Relaxed crystal structures

CaZrS3 (Pnma), relaxed in r2SCANh:
{"group": "Pnma", "cell": {"a": 7.046, "b": 9.621, "c": 6.551}, "sites": [["Ca", "4c", 0.0906, 0.25, 0.4679], ["Zr", "4a", 0, 0, 0], ["S", "4c", 0.4644, 0.25, 0.624], ["S", "8d", 0.1906, 0.563, 0.6834]]}

Tl2Zr3S6 (C2/m), relaxed in r2SCAN:
{"group": "C2/m", "cell": {"a": 6.336, "b": 10.971, "c": 8.08, "beta": 105.16}, "sites": [["Tl", "4g", 0, 0.1665, 0], ["Zr", "2c", 0, 0, 0.5], ["Zr", "4h", 0, 0.3324, 0.5], ["S", "4i", 0.2687, 0, 0.3066], ["S", "8j", 0.2315, 0.1667, 0.6943]]}

NaZr4S8 (R-3m), relaxed in r2SCAN:
{"group": "R-3m", "cell": {"a": 7.331, "c": 20.465}, "sites": [["Na", "3a", 0, 0, 0], ["Zr", "3b", 0, 0, 0.5], ["Zr", "9d", 0.5, 0, 0.5], ["S", "6c", 0, 0, 0.2379], ["S", "18h", 0.166, 0.834, 0.5723]]}

LaZr4S8 (R-3m), relaxed in r2SCAN:
{"group": "R-3m", "cell": {"a": 7.302, "c": 20.509}, "sites": [["La", "3a", 0, 0, 0], ["Zr", "3b", 0, 0, 0.5], ["Zr", "9d", 0.5, 0, 0.5], ["S", "6c", 0, 0, 0.2379], ["S", "18h", 0.1644, 0.8356, 0.5745]]}

NaZr2S4 (R-3m), relaxed in r2SCAN:
{"group": "R-3m", "cell": {"a": 3.674, "c": 38.573}, "sites": [["Na", "3a", 0, 0, 0], ["Zr", "6c", 0, 0, 0.422], ["S", "6c", 0, 0, 0.1255], ["S", "6c", 0, 0, 0.2854]]}
